Relaxed structures: CaHfO3/Ca0.5Pb0.5HfO3 on KNbO3(001)

Each layer is strained to the substrate's lattice, and an alloy is one ordered cell. In a superlattice, the layers' middles were held while the interfaces relaxed.

A superlattice of the two layers (Ca18Hf24O72Pb6), relaxed in r2SCAN:
120
Lattice="5.652 0 0 0 5.652 0 0 0 48.4065" pbc="T T T"
Hf 5.629 0.023 0.005
O 4.49 3.962 0.304
O 3.876 1.064 0.402
Pb 5.614 2.733 2.032
O 2.433 3.042 2.047
O 0.51 5.633 2.045
Ca 2.855 5.426 2.089
O 3.939 1.11 3.72
O 4.483 3.996 3.775
Hf 0.004 0.003 4.093
Hf 2.826 2.817 4.092
O 1.178 1.646 4.413
O 1.72 4.534 4.474
Ca 2.799 0.202 6.14
O 3.22 2.601 6.143
Pb 0.034 2.956 6.144
O 5.15 5.651 6.141
O 1.715 4.537 7.801
O 1.169 1.656 7.885
Hf 0 0 8.189
Hf 2.826 2.826 8.189
O 4.483 3.996 8.493
O 3.937 1.115 8.577
Pb 5.62 2.698 10.236
O 2.436 3.056 10.236
Ca 2.854 5.449 10.236
O 0.503 5.644 10.236
O 3.937 1.115 11.895
O 4.483 3.996 11.98
Hf 0 0 12.283
Hf 2.826 2.826 12.283
O 1.169 1.656 12.587
O 1.715 4.537 12.671
O 5.149 0.008 14.33
Ca 2.798 0.203 14.33
O 3.216 2.596 14.33
Pb 0.032 2.954 14.33
O 1.713 4.536 15.983
O 1.168 1.657 16.067
Hf 0 0 16.372
Hf 2.824 2.826 16.373
O 4.479 3.999 16.681
O 3.938 1.117 16.76
O 0.509 0.005 18.413
Pb 5.615 2.692 18.411
O 2.427 3.052 18.412
Ca 2.857 5.449 18.414
O 3.934 1.12 20.073
O 4.468 4.012 20.128
Hf 2.824 2.836 20.455
Hf 5.647 5.649 20.454
O 1.172 1.654 20.776
O 1.708 4.538 20.833
O 5.136 0.019 22.496
Ca 2.796 0.231 22.454
O 3.227 2.609 22.494
Pb 0.04 2.921 22.509
O 1.773 4.583 24.131
O 1.169 1.683 24.225
Hf 0.023 5.629 24.529
Hf 2.837 2.839 24.551
O 4.017 1.183 24.954
O 4.52 3.989 24.973
O 0.579 0.189 26.52
Ca 5.606 2.553 26.522
O 2.251 3.053 26.52
Ca 2.886 5.425 26.492
O 3.962 1.135 28.067
O 4.527 3.953 28.078
Hf 2.832 2.832 28.508
Hf 0.001 5.647 28.505
O 1.136 1.69 28.924
O 1.692 4.514 28.948
Ca 2.769 0.256 30.492
O 3.412 2.612 30.491
Ca 0.06 3.079 30.487
O 5.066 5.441 30.491
O 1.133 1.691 32.044
O 1.693 4.517 32.044
Hf 0 0 32.476
Hf 2.826 2.826 32.476
O 3.959 1.135 32.908
O 4.519 3.961 32.908
O 0.581 0.21 34.467
Ca 5.594 2.572 34.467
O 2.245 3.036 34.467
Ca 2.884 5.398 34.467
O 3.959 1.135 36.027
O 4.519 3.961 36.027
Hf 0 0 36.459
Hf 2.826 2.826 36.459
O 1.133 1.691 36.89
O 1.693 4.517 36.89
Ca 2.768 0.254 38.45
O 3.407 2.616 38.45
Ca 0.058 3.08 38.45
O 5.071 5.442 38.45
O 1.133 1.691 40.009
O 1.691 4.517 40.008
Hf 5.651 0.001 40.442
Hf 2.825 2.827 40.441
O 3.958 1.136 40.872
O 4.516 3.963 40.877
O 0.581 0.21 42.433
Ca 5.59 2.575 42.439
O 2.242 3.039 42.433
Ca 2.883 5.398 42.432
O 3.958 1.138 43.982
O 4.515 3.962 44.007
Hf 5.651 0.006 44.424
Hf 2.818 2.821 44.422
O 1.121 1.701 44.852
O 1.691 4.519 44.862
Ca 2.766 0.228 46.445
O 3.395 2.6 46.415
Ca 0.043 3.099 46.415
O 5.077 5.464 46.415
O 1.13 1.664 47.97
O 1.638 4.47 47.988
Hf 2.815 2.814 48.39
